Relaxed structures: Zn0.4375Cd0.5625Se/Hg0.5625Cd0.4375S0.875Se0.125 on InP(001)

Each layer is strained to the substrate's lattice, and an alloy is one quasirandom cell.

Bulk Hg0.5625Cd0.4375S0.875Se0.125, strained in its (001) plane (7 Cd, 9 Hg, 14 S and 2 Se atoms), relaxed in r2SCAN+rVV10:
32
Lattice="8.3226 0 0 0 8.3226 0 0 0 11.9451" pbc="T T T"
Cd 4.157 0.004 0.744
Hg 0.058 4.101 0.737
Hg 4.114 4.165 0.673
Hg 8.313 0.046 0.802
S 2.101 0.011 2.241
S 2.1 4.156 2.26
Se 6.231 4.163 2.274
S 6.209 8.311 2.251
Hg 2.082 2.079 3.75
Hg 2.081 6.249 3.735
Hg 6.24 2.012 3.811
Cd 6.248 6.305 3.8
S 0.005 6.267 5.248
S 4.162 6.267 5.245
S 0.016 2.063 5.266
S 4.143 2.063 5.263
Cd 4.16 0.004 6.73
Hg 4.168 4.165 6.705
Hg 8.317 4.171 6.725
Cd 0.002 8.32 6.747
S 6.234 0.017 8.193
S 6.233 4.15 8.223
S 2.09 4.155 8.206
S 2.089 8.315 8.18
Cd 2.148 6.247 9.635
Cd 6.173 6.252 9.64
Hg 2.085 2.062 9.689
Cd 6.236 2.075 9.694
Se 0.004 6.254 11.148
S 4.17 2.052 11.178
S 8.315 2.058 11.159
S 4.155 6.279 11.173

A superlattice of the two layers (23 Cd, 15 Hg, 21 S, 27 Se and 10 Zn atoms), relaxed in r2SCAN:
96
Lattice="8.3226 0 0 0 8.3226 0 0 0 35.7137" pbc="T T T"
Zn 0.035 0.02 0.684
Cd 4.113 0.004 0.71
Zn 0.027 4.139 0.698
Cd 4.123 4.152 0.735
Se 6.353 0 2.074
Se 6.365 4.169 2.12
Se 1.957 0.09 2.197
Se 1.945 4.058 2.228
Zn 2.003 2.054 3.657
Cd 6.293 2.064 3.693
Cd 2.019 6.25 3.694
Cd 6.313 6.267 3.698
Se 4.026 2.077 5.05
Se 0.118 1.961 5.222
Se 4.165 6.239 5.208
Se 0.004 6.357 5.378
Cd 4.106 0.05 6.746
Cd 0.036 4.111 6.726
Cd 4.097 4.105 6.739
Zn 0.035 0.044 6.759
Se 6.351 0.124 8.157
Se 1.953 0.003 8.291
Se 6.242 4.045 8.261
Se 2.052 4.162 8.396
Zn 2.018 2.055 9.67
Zn 6.317 2.056 9.659
Zn 2.007 6.269 9.677
Cd 6.317 6.274 9.664
Se 4.167 2.046 10.871
Se 4.047 6.259 11
Se 0.004 2.075 11.112
Se 0.119 6.244 11.243
Zn 0.033 0.04 12.531
Cd 4.118 0.04 12.548
Zn 0.036 4.117 12.531
Cd 4.107 4.105 12.495
Se 6.352 0.006 13.923
Se 6.335 4.155 13.901
Se 1.963 0.121 14.047
Se 1.973 4.026 14.048
Zn 2.045 2.065 15.529
Cd 6.266 2.089 15.528
Cd 2.04 6.238 15.488
Cd 6.293 6.234 15.505
Se 4.044 2.047 16.95
Se 0.109 2.06 17.021
Se 4.161 6.285 17.038
Se 0.01 6.248 17.135
Hg 4.097 4.142 18.585
Hg -0.001 0.035 18.74
Cd 4.142 0.033 18.672
Hg 0.073 4.11 18.681
S 2.105 0.012 20.188
S 6.206 0.003 20.161
S 2.11 4.158 20.209
Se 6.222 4.151 20.176
Hg 6.248 2.02 21.741
Hg 2.081 2.084 21.689
Hg 2.089 6.248 21.673
Cd 6.247 6.299 21.698
S 0.016 2.067 23.199
S 4.152 2.065 23.187
S 4.178 6.27 23.165
S 8.32 6.269 23.162
Cd 4.166 0.005 24.648
Hg 4.174 4.169 24.622
Hg 8.32 4.181 24.651
Cd 0.004 8.318 24.668
S 6.235 0.019 26.109
S 2.099 4.158 26.123
S 6.233 4.153 26.142
S 2.096 8.317 26.094
Hg 2.099 2.064 27.606
Cd 6.232 2.076 27.607
Cd 2.159 6.251 27.551
Cd 6.17 6.257 27.553
Se 0.006 6.261 29.039
S 4.178 2.05 29.11
S 8.317 2.053 29.057
S 4.161 6.286 29.098
Hg 4.131 4.172 30.541
Cd 4.169 0.003 30.631
Hg 8.308 0.043 30.643
Hg 0.054 4.105 30.555
S 2.083 0.005 32.091
S 2.083 4.163 32.086
Se 6.26 4.184 32.129
S 6.235 8.301 32.13
Hg 2.027 2.089 33.569
Hg 2.017 6.24 33.58
Hg 6.303 2.029 33.652
Cd 6.316 6.3 33.694
S 4.139 2.084 35.003
S 4.146 6.235 35.011
S 0.03 2.078 35.19
S 0.038 6.246 35.224
